Relaxed surfaces of ScTe4 (P4/mcc)

Miller indices refer to the conventional cell with roughly a = 6.5 Å, c = 7.9 Å. A slab's termination, or an adsorbate's site, needn't be the most stable one. Unless it was free, the lattice is the bulk crystal's, which may come from another functional.

A (100) slab with H added as an adsorbate (1 H, 4 Sc and 16 Te atoms), relaxed in RPBE with the first 12 atoms held:
21
Lattice="6.5507 0 0 0 8.0701 0 0 0 25.6725" pbc="T T F"
Te 1.046 0 6.267
Te 5.504 4.035 6.267
Te 4.761 0 7.181
Te 1.79 4.035 7.181
Sc 0 2.018 8.436
Sc 0 6.053 8.436
Te 2.239 0 8.832
Te 4.312 4.035 8.832
Te 5.625 0 10.514
Te 0.925 4.035 10.514
Te 0.925 0 12.658
Te 5.625 4.035 12.658
Te 4.284 0 13.845
Te 2.057 4.034 14.094
Sc 6.446 1.855 14.795
Sc 6.446 6.214 14.796
Te 2.122 0.001 15.736
Te 4.555 4.034 15.793
Te 0.94 4.034 16.668
Te 5.61 0 17.126
H 0.352 8.068 18.225

A (100) slab with H added as an adsorbate (1 H, 4 Sc and 16 Te atoms), relaxed in RPBE with the first 12 atoms held:
21
Lattice="6.5507 0 0 0 8.0701 0 0 0 25.6725" pbc="T T F"
Te 1.046 0 6.267
Te 5.504 4.035 6.267
Te 4.761 0 7.181
Te 1.79 4.035 7.181
Sc 0 2.018 8.436
Sc 0 6.053 8.436
Te 2.239 0 8.832
Te 4.312 4.035 8.832
Te 5.625 0 10.514
Te 0.925 4.035 10.514
Te 0.925 0 12.658
Te 5.625 4.035 12.658
Te 2.469 4.41 13.691
H 2.056 2.743 13.757
Te 4.443 8.062 14.11
Sc 0.034 2.164 14.802
Sc 0.085 5.868 14.829
Te 1.957 0.005 15.818
Te 4.55 4.065 15.95
Te 5.566 0.003 16.684
Te 0.737 3.968 16.992

A (100) slab (4 Sc and 16 Te atoms), relaxed in RPBE with the first 12 atoms held:
20
Lattice="6.5507 0 0 0 8.0701 0 0 0 25.6725" pbc="T T F"
Te 1.046 0 6.267
Te 5.504 4.035 6.267
Te 4.761 0 7.181
Te 1.79 4.035 7.181
Sc 0 2.018 8.436
Sc 0 6.053 8.436
Te 2.239 0 8.832
Te 4.312 4.035 8.832
Te 5.625 0 10.514
Te 0.925 4.035 10.514
Te 0.925 0 12.658
Te 5.625 4.035 12.658
Te 2.235 4.034 14.318
Te 4.3 0 14.358
Sc 6.543 2.012 14.734
Sc 6.543 6.058 14.735
Te 1.77 0.001 16.019
Te 4.747 4.034 15.983
Te 5.491 0 16.924
Te 1.042 4.034 16.884

A (100) slab with OH added as an adsorbate (1 H, 1 O, 4 Sc and 16 Te atoms), relaxed in RPBE with the first 12 atoms held:
22
Lattice="6.5507 0 0 0 8.0701 0 0 0 25.6725" pbc="T T F"
Te 1.046 0 6.267
Te 5.504 4.035 6.267
Te 4.761 0 7.181
Te 1.79 4.035 7.181
Sc 0 2.018 8.436
Sc 0 6.053 8.436
Te 2.239 0 8.832
Te 4.312 4.035 8.832
Te 5.625 0 10.514
Te 0.925 4.035 10.514
Te 0.925 0 12.658
Te 5.625 4.035 12.658
Te 2.529 5.872 13.118
H 2.773 2.245 14.301
O 1.923 2.714 14.278
Sc 0.002 6.05 14.793
Te 4.381 8.056 14.847
Sc 0.243 2.283 15.091
Te 4.49 4.208 15.994
Te 1.543 8.036 16.49
Te 0.447 4.319 17.16
Te 5.467 0.479 17.411

A (100) slab with OH added as an adsorbate (1 H, 1 O, 4 Sc and 16 Te atoms), relaxed in RPBE with the first 12 atoms held:
22
Lattice="6.5507 0 0 0 8.0701 0 0 0 25.6725" pbc="T T F"
Te 1.046 0 6.267
Te 5.504 4.035 6.267
Te 4.761 0 7.181
Te 1.79 4.035 7.181
Sc 0 2.018 8.436
Sc 0 6.053 8.436
Te 2.239 0 8.832
Te 4.312 4.035 8.832
Te 5.625 0 10.514
Te 0.925 4.035 10.514
Te 0.925 0 12.658
Te 5.625 4.035 12.658
Te 4.255 0.006 13.988
Te 1.582 4.025 14.144
Sc 6.351 6.201 14.887
Sc 6.455 1.817 15.118
Te 4.282 3.96 15.668
Te 2.099 7.826 15.907
O 0.157 2.273 17.021
H 0.989 2.04 17.465
Te 5.677 7.652 17.62
Te 6.014 4.97 17.691

A (100) slab with CO added as an adsorbate (1 C, 1 O, 4 Sc and 16 Te atoms), relaxed in RPBE with the first 12 atoms held:
22
Lattice="6.5507 0 0 0 8.0701 0 0 0 25.6725" pbc="T T F"
Te 1.046 0 6.267
Te 5.504 4.035 6.267
Te 4.761 0 7.181
Te 1.79 4.035 7.181
Sc 0 2.018 8.436
Sc 0 6.053 8.436
Te 2.239 0 8.832
Te 4.312 4.035 8.832
Te 5.625 0 10.514
Te 0.925 4.035 10.514
Te 0.925 0 12.658
Te 5.625 4.035 12.658
Te 2.24 4.035 14.342
Te 4.311 0.001 14.351
Sc 0 2.017 14.734
Sc 6.55 6.054 14.734
Te 1.782 0.001 16
Te 4.763 4.034 15.993
Te 1.049 4.037 16.905
Te 5.498 8.067 16.913
C 0.036 0.505 21.015
O 0.297 0.968 22.023

A (100) slab with CO added as an adsorbate (1 C, 1 O, 4 Sc and 16 Te atoms), relaxed in RPBE with the first 12 atoms held:
22
Lattice="6.5507 0 0 0 8.0701 0 0 0 25.6725" pbc="T T F"
Te 1.046 0 6.267
Te 5.504 4.035 6.267
Te 4.761 0 7.181
Te 1.79 4.035 7.181
Sc 0 2.018 8.436
Sc 0 6.053 8.436
Te 2.239 0 8.832
Te 4.312 4.035 8.832
Te 5.625 0 10.514
Te 0.925 4.035 10.514
Te 0.925 0 12.658
Te 5.625 4.035 12.658
Te 4.277 0.099 13.653
Te 1.752 4.069 14.127
Sc 6.268 6.18 14.782
Sc 6.383 1.946 14.876
Te 4.344 4.064 15.798
Te 2.662 0.783 15.963
C 0.377 2.736 16.978
Te 5.596 7.883 17.104
Te 1.551 6.576 17.195
O 0.659 3.145 18.019

A (100) slab with N added as an adsorbate (1 N, 4 Sc and 16 Te atoms), relaxed in RPBE with the first 12 atoms held:
21
Lattice="6.5507 0 0 0 8.0701 0 0 0 25.6725" pbc="T T F"
Te 1.046 0 6.267
Te 5.504 4.035 6.267
Te 4.761 0 7.181
Te 1.79 4.035 7.181
Sc 0 2.018 8.436
Sc 0 6.053 8.436
Te 2.239 0 8.832
Te 4.312 4.035 8.832
Te 5.625 0 10.514
Te 0.925 4.035 10.514
Te 0.925 0 12.658
Te 5.625 4.035 12.658
Te 4.085 0 14.147
Te 2.029 4.035 14.096
Sc 6.386 1.748 14.858
Sc 6.386 6.323 14.858
N 0.44 0 15.765
Te 4.547 4.035 15.803
Te 0.942 4.035 16.67
Te 3.292 0 16.803
Te 6.049 0 17.612

A (212) slab (10 Sc and 40 Te atoms), relaxed in r2SCAN+rVV10:
50
Lattice="9.9665 0 0 -4.0886 13.6759 0 0 0 26.1924" pbc="T T F"
Te 8.349 3.175 6.763
Te 1.466 8.424 7.401
Te 6.003 10.759 7.732
Te 2.388 5.068 8.132
Te 3.024 2.389 8.233
Te 0.524 10.765 8.481
Sc 0.266 3.132 8.812
Sc 3.364 9.935 8.83
Te 7.404 2.247 9.144
Te 4.497 12.619 9.051
Te 5.444 8.074 9.646
Te 6.11 4.643 10.104
Te -1.671 12.996 10.523
Sc 6.234 10.8 10.738
Sc 3.262 3.959 10.806
Te -0.878 9.746 10.752
Te 0.431 5.106 10.932
Te 1.205 1.777 11.243
Te 3.406 10.003 11.695
Te 4.2 6.656 11.77
Te 5.331 2.143 12.017
Te 2.022 12.332 12.394
Te -1.708 6.99 12.847
Te -0.86 3.785 13.077
Sc 6.199 4.803 13.127
Sc -0.831 11.7 13.065
Te -3.739 12.718 13.115
Te 7.076 9.513 13.345
Te 3.346 4.171 13.798
Te 4.125 0.684 14.176
Te 1.168 9.847 14.422
Te 1.962 6.5 14.497
Te 8.251 1.05 14.949
Te 4.937 11.397 15.261
Te 6.246 6.757 15.44
Sc 2.106 12.544 15.386
Sc -0.866 5.703 15.454
Te 7.039 3.507 15.669
Te -0.743 11.86 16.089
Te -0.076 8.429 16.546
Te 2.053 0.58 17.048
Te 0.871 3.884 17.141
Sc 2.004 6.568 17.362
Sc 5.102 13.371 17.38
Te 4.844 5.738 17.711
Te 6.433 0.438 17.959
Te 2.98 11.435 18.06
Te -0.635 5.744 18.461
Te 3.902 8.079 18.791
Te -2.982 13.328 19.43

A (100) slab (4 Sc and 16 Te atoms), relaxed in r2SCAN+rVV10:
20
Lattice="6.3835 0 0 0 7.6539 0 0 0 25.5552" pbc="T T F"
Te 0.766 0 7.601
Te 5.618 3.827 7.601
Te 4.536 0 8.534
Te 1.847 3.827 8.534
Sc 0 1.913 9.79
Sc 0 5.74 9.79
Te 2.025 0 10.69
Te 4.359 3.827 10.69
Te 5.202 0 12.003
Te 1.182 3.827 12.003
Te 1.182 0 13.552
Te 5.202 3.827 13.552
Te 4.359 0 14.865
Te 2.025 3.827 14.865
Sc 0 1.913 15.765
Sc 0 5.74 15.765
Te 1.847 0 17.021
Te 4.536 3.827 17.021
Te 5.618 0 17.954
Te 0.766 3.827 17.954

A (100) slab (6 Sc and 24 Te atoms), relaxed in r2SCAN+rVV10:
30
Lattice="6.3835 0 0 0 7.6539 0 0 0 31.9387" pbc="T T F"
Te 1.061 0 7.57
Te 5.322 3.827 7.57
Te 4.594 0 8.393
Te 1.789 3.827 8.393
Sc 0 1.913 9.683
Sc 0 5.74 9.683
Te 2.213 0 10.155
Te 4.17 3.827 10.155
Te 5.429 0 11.752
Te 0.955 3.827 11.752
Te 0.959 0 13.822
Te 5.424 3.827 13.822
Te 4.246 0 15.033
Te 2.138 3.827 15.033
Sc 0 1.913 15.969
Sc 0 5.74 15.969
Te 2.138 0 16.906
Te 4.246 3.827 16.906
Te 5.424 0 18.117
Te 0.959 3.827 18.117
Te 0.955 0 20.187
Te 5.429 3.827 20.187
Te 4.17 0 21.784
Te 2.213 3.827 21.784
Sc 0 1.913 22.256
Sc 0 5.74 22.256
Te 1.789 0 23.545
Te 4.594 3.827 23.545
Te 5.322 0 24.369
Te 1.061 3.827 24.369

A (110) slab (6 Sc and 24 Te atoms), relaxed in r2SCAN+rVV10:
30
Lattice="7.6539 0 0 0 9.0276 0 0 0 28.3116" pbc="T T F"
Te 0 0.488 7.513
Te 3.827 8.54 7.513
Te 3.827 1.981 8.623
Te 0 7.047 8.623
Sc 1.913 0 9.76
Sc 5.74 0 9.76
Te 0 2.182 10.438
Te 3.827 6.845 10.438
Te 3.827 0.825 11.947
Te 0 8.203 11.947
Te 3.827 3.659 12.027
Te 0 5.368 12.027
Te 0 2.231 13.285
Te 3.827 6.797 13.285
Sc 1.913 4.514 14.156
Sc 5.74 4.514 14.156
Te 3.827 2.231 15.026
Te 0 6.797 15.026
Te 0 3.659 16.284
Te 3.827 5.368 16.284
Te 0 0.825 16.364
Te 3.827 8.203 16.364
Te 3.827 2.182 17.874
Te 0 6.845 17.874
Sc 1.913 0 18.551
Sc 5.74 0 18.551
Te 0 1.981 19.689
Te 3.827 7.047 19.689
Te 3.827 0.488 20.798
Te 0 8.54 20.798

A (102) slab (8 Sc and 32 Te atoms), relaxed in r2SCAN+rVV10:
40
Lattice="6.3835 0 0 0 14.8855 0 0 0 27.0378" pbc="T T F"
Te 5.42 7.347 6.48
Te 0.963 14.79 6.48
Te 0.831 5.805 7.821
Te 5.552 13.247 7.821
Sc 0.032 1.066 8.832
Sc 6.351 8.509 8.832
Te 5.447 3.896 9.059
Te 0.937 11.339 9.059
Te 2.107 2.882 9.729
Te 4.277 10.324 9.729
Te 4.208 1.253 10.741
Te 2.176 8.696 10.741
Te 0.964 0.133 11.43
Te 5.42 7.576 11.43
Sc 6.381 3.014 11.865
Sc 0.003 10.457 11.865
Te 0.965 5.788 12.446
Te 5.418 13.231 12.446
Te 4.23 4.774 13.04
Te 2.153 12.217 13.04
Te 2.153 3.097 13.998
Te 4.23 10.54 13.998
Te 5.418 2.083 14.591
Te 0.965 9.526 14.591
Sc 0.003 4.857 15.173
Sc 6.381 12.299 15.173
Te 0.964 0.295 15.608
Te 5.42 7.738 15.608
Te 2.176 6.618 16.296
Te 4.208 14.061 16.296
Te 4.277 4.99 17.309
Te 2.107 12.432 17.309
Te 0.937 3.975 17.979
Te 5.447 11.418 17.979
Sc 6.351 6.805 18.206
Sc 0.032 14.248 18.206
Te 5.552 2.066 19.217
Te 0.831 9.509 19.217
Te 0.963 0.524 20.558
Te 5.42 7.967 20.558

A (210) slab (8 Sc and 32 Te atoms), relaxed in r2SCAN+rVV10 with the first 16 atoms held:
40
Lattice="7.6539 0 0 0 14.274 0 0 0 28.1473" pbc="T T F"
Te 3.827 11.512 12.133
Sc 1.913 5.71 12.646
Sc 5.74 5.71 12.646
Te 3.827 8.051 12.553
Te 3.827 3.368 12.739
Te 3.827 14.181 13.16
Te 0 1.479 13.684
Te 0 12.457 14.022
Te 0 7.527 14.125
Te 0 4.23 14.464
Te 3.827 5.802 14.988
Te 3.827 2.341 15.408
Sc 1.913 0 15.501
Sc 5.74 0 15.501
Te 3.827 11.932 15.594
Te 3.827 8.472 16.014
Te 3.827 11.471 7.636
Te 0 12.749 7.911
Te 0 10.035 8.026
Te 3.827 13.622 9.292
Te 3.827 9.261 9.621
Sc 1.806 11.47 9.897
Sc 5.848 11.47 9.897
Te 3.827 5.984 10.527
Te 0 7.167 10.84
Te 0 3.927 11.333
Te 0 13.356 11.347
Te 0 9.901 11.667
Te 0 10.082 16.48
Te 0 1.783 16.815
Te 0 6.627 16.801
Te 0 12.816 17.307
Te 3.827 13.999 17.621
Sc 1.806 8.513 18.251
Sc 5.848 8.513 18.251
Te 3.827 10.723 18.526
Te 3.827 6.361 18.855
Te 0 9.949 20.121
Te 0 7.235 20.237
Te 3.827 8.513 20.511

A (211) slab (8 Sc and 32 Te atoms), relaxed in r2SCAN+rVV10 with the first 20 atoms held:
40
Lattice="9.9665 0 0 -1.7893 11.6995 0 0 0 27.3121" pbc="T T F"
Sc 1.469 5.939 11.65
Te 6.41 9.565 11.838
Te 7.246 3.706 11.953
Te 4.307 6.812 12.232
Te 5.26 1.072 12.27
Te 1.571 3.011 12.406
Te 0.617 8.752 12.367
Te 8.599 6.117 12.684
Te 9.434 0.259 12.8
Sc 4.408 3.885 12.987
Sc 7.347 1.831 14.325
Te 2.321 5.457 14.512
Te 1.368 11.297 14.628
Te 0.218 2.704 14.906
Te -0.617 8.663 14.945
Te 6.495 4.643 15.042
Te 5.66 10.602 15.08
Te 4.51 2.009 15.359
Te 3.556 7.85 15.474
Sc -1.469 11.476 15.662
Te 7.405 8.781 7.137
Te 3.025 10.707 8.428
Te -1.453 10.673 8.814
Te 5.939 7.269 9.064
Te 1.303 7.759 9.245
Sc 5.674 10.163 9.175
Te -0.286 5.522 9.306
Te 6.198 1.104 9.581
Te 3.768 4.781 10.328
Sc 8.526 8.058 10.328
Te 7.988 0.934 16.984
Sc 1.441 9.357 16.984
Te 5.558 4.611 17.731
Te 2.075 0.194 18.006
Sc 4.292 7.252 18.137
Te -1.303 9.656 18.067
Te 4.028 10.146 18.248
Te 1.453 6.742 18.498
Te 6.942 6.708 18.884
Te 2.561 8.634 20.175

A (311) slab (12 Sc and 48 Te atoms), relaxed in r2SCAN+rVV10 with the first 30 atoms held:
60
Lattice="9.9665 0 0 2.2993 16.0325 0 0 0 29.1675" pbc="T T F"
Te 8.396 9.22 11.887
Te 10.499 12 11.958
Sc 8.497 6.208 12.144
Te 2.721 8.46 12.217
Te 4.706 11.11 12.344
Te 7.56 15.089 12.919
Te 7.246 1.707 13.046
Sc 1.469 3.959 13.12
Te 11.734 14.199 13.306
Te 1.571 0.946 13.377
Te 4.307 4.723 13.839
Te 6.41 7.503 13.91
Sc 4.408 1.711 14.096
Te 8.599 3.963 14.169
Te 10.584 6.613 14.296
Te 3.471 10.592 14.871
Te 5.457 13.243 14.998
Sc 9.647 15.495 15.072
Te 7.645 9.702 15.258
Te 9.748 12.482 15.328
Te 0.218 0.226 15.791
Te 2.321 3.006 15.862
Sc 2.619 13.246 16.048
Te 6.809 15.498 16.121
Te 6.495 2.116 16.248
Te 9.349 6.095 16.823
Te 1.368 8.746 16.95
Sc 5.558 10.998 17.024
Te 3.556 5.205 17.209
Te 5.66 7.985 17.28
Te 1.759 12.044 7.467
Te 3.73 8.498 8.733
Te 7.093 13.7 8.764
Te 5.393 10.662 9.027
Te 9.748 9.95 9.438
Sc 9.724 12.877 9.377
Te 2.577 13.762 9.435
Te 7.569 7.198 9.554
Sc 2.612 10.811 10.165
Te 8.549 15.476 10.266
Te 5.803 5.623 11.03
Te 1.331 6.213 11.12
Sc 5.468 8.57 11.143
Te 9.32 3.598 11.202
Te 3.718 2.978 11.617
Te 10.337 14.227 17.551
Sc 8.587 8.635 18.024
Te 2.757 10.992 18.048
Te 4.735 13.607 17.965
Te 8.252 11.582 18.137
Te 5.506 1.73 18.902
Sc 1.476 6.395 19.003
Te 6.486 10.008 19.614
Te 1.512 3.443 19.733
Te 4.307 7.256 19.73
Sc 4.331 4.328 19.791
Te 8.662 6.544 20.141
Te 6.962 3.505 20.403
Te 10.325 8.707 20.434
Te 2.33 5.161 21.701

A (311) slab (18 Sc and 72 Te atoms), relaxed in r2SCAN+rVV10 with the first 30 atoms held:
90
Lattice="9.9665 0 0 2.2993 16.0325 0 0 0 35.0232" pbc="T T F"
Te 3.471 10.592 14.871
Te 5.457 13.243 14.998
Sc 9.647 15.495 15.072
Te 7.645 9.702 15.258
Te 9.748 12.482 15.328
Te 0.218 0.226 15.791
Te 2.321 3.006 15.862
Sc 2.619 13.246 16.048
Te 6.809 15.498 16.121
Te 6.495 2.116 16.248
Te 9.349 6.095 16.823
Te 1.368 8.746 16.95
Sc 5.558 10.998 17.024
Te 3.556 5.205 17.209
Te 5.66 7.985 17.28
Te 8.396 11.762 17.743
Te 10.499 14.542 17.814
Sc 8.497 8.749 18
Te 2.721 11.001 18.073
Te 4.706 13.651 18.2
Te 5.26 1.598 18.775
Te 7.246 4.249 18.902
Sc 1.469 6.501 18.976
Te 9.434 0.708 19.161
Te 1.571 3.488 19.232
Te 4.307 7.265 19.695
Te 6.41 10.045 19.766
Sc 4.408 4.252 19.951
Te 8.599 6.504 20.025
Te 10.584 9.155 20.152
Te 1.855 12.503 7.6
Te 7.117 13.713 8.709
Te 3.675 8.675 8.895
Te 5.35 10.852 9.101
Te 7.602 7.292 9.389
Te 9.8 10.164 9.385
Sc 9.739 13.063 9.528
Te 2.541 13.997 9.803
Sc 2.581 11.071 10.226
Te 8.416 15.607 10.233
Te 5.884 5.733 10.86
Te 9.356 3.716 11.121
Te 1.466 6.349 11.055
Sc 5.65 8.71 11.138
Te 3.655 2.887 11.555
Te 8.522 9.483 11.804
Sc 8.636 6.443 12.007
Te 2.789 8.624 12.099
Te 10.418 12.02 12.177
Te 4.693 11.28 12.365
Te 7.503 15.054 12.908
Te 7.097 1.494 13
Sc 1.473 4.102 13.129
Te 1.582 1.033 13.36
Te 11.742 14.239 13.371
Te 4.348 4.576 13.601
Te 8.531 3.918 13.773
Te 6.496 7.581 13.755
Sc 4.388 1.631 14.172
Te 10.576 6.652 14.3
Te 3.479 13.095 20.723
Sc 7.368 2.084 20.851
Te 7.559 12.166 21.268
Te 5.524 15.829 21.25
Te 9.707 15.171 21.422
Te 10.174 2.681 21.663
Te 2.313 5.508 21.652
Sc 2.616 15.645 21.895
Te 4.658 2.22 22.023
Te 6.552 4.693 22.115
Te 9.362 8.466 22.659
Te 3.637 7.727 22.846
Te 11.266 11.123 22.924
Sc 5.419 13.304 23.016
Te 5.533 10.264 23.219
Te 8.101 0.828 23.468
Te 2.4 -0.001 23.902
Sc 8.405 11.037 23.885
Te 2.623 13.398 23.968
Te 8.171 14.014 24.163
Te 5.639 4.14 24.79
Sc 1.508 8.676 24.797
Te 1.548 5.75 25.22
Sc 4.316 6.684 25.495
Te 4.255 9.583 25.638
Te 6.453 12.454 25.634
Te 8.705 8.895 25.922
Te 10.38 11.072 26.129
Te 6.938 6.034 26.314
Te 2.233 7.244 27.423

A (101) slab (6 Sc and 24 Te atoms), relaxed in r2SCAN+rVV10:
30
Lattice="6.3835 0 0 0 9.9665 0 0 0 28.1261" pbc="T T F"
Te 0.843 9.623 6.346
Te 5.2 4.105 7.37
Te 1.591 3.752 8.087
Te 5.418 8.576 8.119
Sc 6.334 1.412 8.302
Te 4.086 2.726 9.562
Te 0.896 7.328 9.909
Sc 6.334 4.51 10.42
Te 4.257 6.581 10.833
Te 1.008 1.642 10.952
Te 2.128 5.358 12.263
Te 5.424 0.262 12.453
Sc 6.37 7.384 12.799
Te 5.452 4.519 13.266
Te 2.15 9.431 13.354
Te 4.234 8.202 14.772
Te 0.931 3.149 14.86
Sc 0.013 0.283 15.327
Te 0.959 7.405 15.673
Te 4.256 2.309 15.863
Te 5.375 6.025 17.174
Te 2.126 1.087 17.294
Sc 0.049 3.158 17.706
Te 5.488 0.339 18.217
Te 2.297 4.942 18.564
Sc 0.049 6.255 19.824
Te 4.792 3.915 20.039
Te 0.966 9.058 20.007
Te 1.184 3.562 20.756
Te 5.541 8.01 21.78
